Relaxed crystal structures

Li2TlBr2Cl (P-4m2), relaxed in r2SCAN:
{"group": "P-4m2", "cell": {"a": 4.001, "c": 9.668}, "sites": [["Li", "2g", 0, 0.5, 0.3661], ["Tl", "1a", 0, 0, 0], ["Br", "2f", 0.5, 0.5, 0.2041], ["Cl", "1d", 0, 0, 0.5]]}

Li3Sc2S4Cl (R-3m), relaxed in r2SCAN:
{"group": "R-3m", "cell": {"a": 3.682, "c": 45.31}, "sites": [["Cl", "3a", 0, 0, 0], ["Sc", "6c", 0, 0, 0.0995], ["S", "6c", 0, 0, 0.2016], ["Li", "6c", 0, 0, 0.3012], ["S", "6c", 0, 0, 0.4006], ["Li", "3b", 0, 0, 0.5]]}

Li4Sc2P3Cl (P-3m1), relaxed in r2SCAN:
{"group": "P-3m1", "cell": {"a": 3.935, "c": 13.357}, "sites": [["Cl", "1a", 0, 0, 0], ["Li", "2d", "1/3", "2/3", 0.0963], ["Li", "2c", 0, 0, 0.2355], ["P", "2d", "1/3", "2/3", 0.2755], ["Sc", "2d", "2/3", "1/3", 0.3883], ["P", "1b", 0, 0, 0.5]]}

Li2ScPS (P-3m1), relaxed in r2SCAN:
{"group": "P-3m1", "cell": {"a": 3.877, "c": 12.934}, "sites": [["S", "1a", 0, 0, 0], ["Li", "2d", "1/3", "2/3", 0.0657], ["Li", "2c", 0, 0, 0.191], ["P", "2d", "1/3", "2/3", 0.2701], ["Sc", "2d", "2/3", "1/3", 0.3727], ["S", "1b", 0, 0, 0.5]]}

Li3Nb2S4Cl (R-3m), relaxed in r2SCAN:
{"group": "R-3m", "cell": {"a": 3.393, "c": 47.669}, "sites": [["Cl", "3a", 0, 0, 0], ["Li", "6c", 0, 0, 0.3649], ["S", "6c", 0, 0, 0.2669], ["Nb", "6c", 0, 0, 0.4326], ["S", "6c", 0, 0, 0.2012], ["Li", "3b", 0, 0, 0.5]]}

Li3Ta2S4Cl (R-3m), relaxed in r2SCAN:
{"group": "R-3m", "cell": {"a": 3.372, "c": 47.741}, "sites": [["Cl", "3a", 0, 0, 0], ["Li", "6c", 0, 0, 0.365], ["S", "6c", 0, 0, 0.2668], ["Ta", "6c", 0, 0, 0.4326], ["S", "6c", 0, 0, 0.2013], ["Li", "3b", 0, 0, 0.5]]}

Li2W2P3Cl (P63/mmc), relaxed in r2SCAN:
{"group": "P6_3/mmc", "cell": {"a": 3.3, "c": 25.962}, "sites": [["Cl", "2a", 0, 0, 0], ["Li", "4f", "1/3", "2/3", 0.0587], ["P", "4f", "2/3", "1/3", 0.1297], ["W", "4f", "1/3", "2/3", 0.1893], ["P", "2d", "2/3", "1/3", 0.25]]}

Li2W2P3Cl (R-3m), relaxed in r2SCAN:
{"group": "R-3m", "cell": {"a": 3.292, "c": 39.241}, "sites": [["Cl", "3a", 0, 0, 0], ["Li", "6c", 0, 0, 0.7055], ["P", "6c", 0, 0, 0.4194], ["W", "6c", 0, 0, 0.7918], ["P", "3b", 0, 0, 0.5]]}
